Relaxed crystal structures

K3N (P4/mmm), relaxed in r2SCAN+rVV10:
{"group": "P4/mmm", "cell": {"a": 5.722, "c": 5.321}, "sites": [["K", "1a", 0, 0, 0], ["K", "2e", 0, 0.5, 0.5], ["N", "1b", 0, 0, 0.5]]}

RbKO (F-43m), relaxed in r2SCAN+rVV10:
{"group": "F-43m", "cell": {"a": 6.517}, "sites": [["K", "4c", 0.25, 0.25, 0.25], ["Rb", "4d", 0.75, 0.75, 0.75], ["O", "4a", 0, 0, 0]]}

K3P (Fm-3m), relaxed in r2SCAN+rVV10:
{"group": "Fm-3m", "cell": {"a": 7.831}, "sites": [["K", "8c", 0.25, 0.25, 0.25], ["K", "4b", 0.5, 0.5, 0.5], ["P", "4a", 0, 0, 0]]}

CsK2P (F-43m), relaxed in r2SCAN+rVV10:
{"group": "F-43m", "cell": {"a": 8.17}, "sites": [["K", "4c", 0.25, 0.25, 0.25], ["Cs", "4d", 0.75, 0.75, 0.75], ["K", "4b", 0.5, 0.5, 0.5], ["P", "4a", 0, 0, 0]]}

K4Sn (Im-3m), relaxed in r2SCAN+rVV10:
{"group": "Im-3m", "cell": {"a": 8.371}, "sites": [["K", "8c", 0.25, 0.25, 0.25], ["Sn", "2a", 0, 0, 0]]}
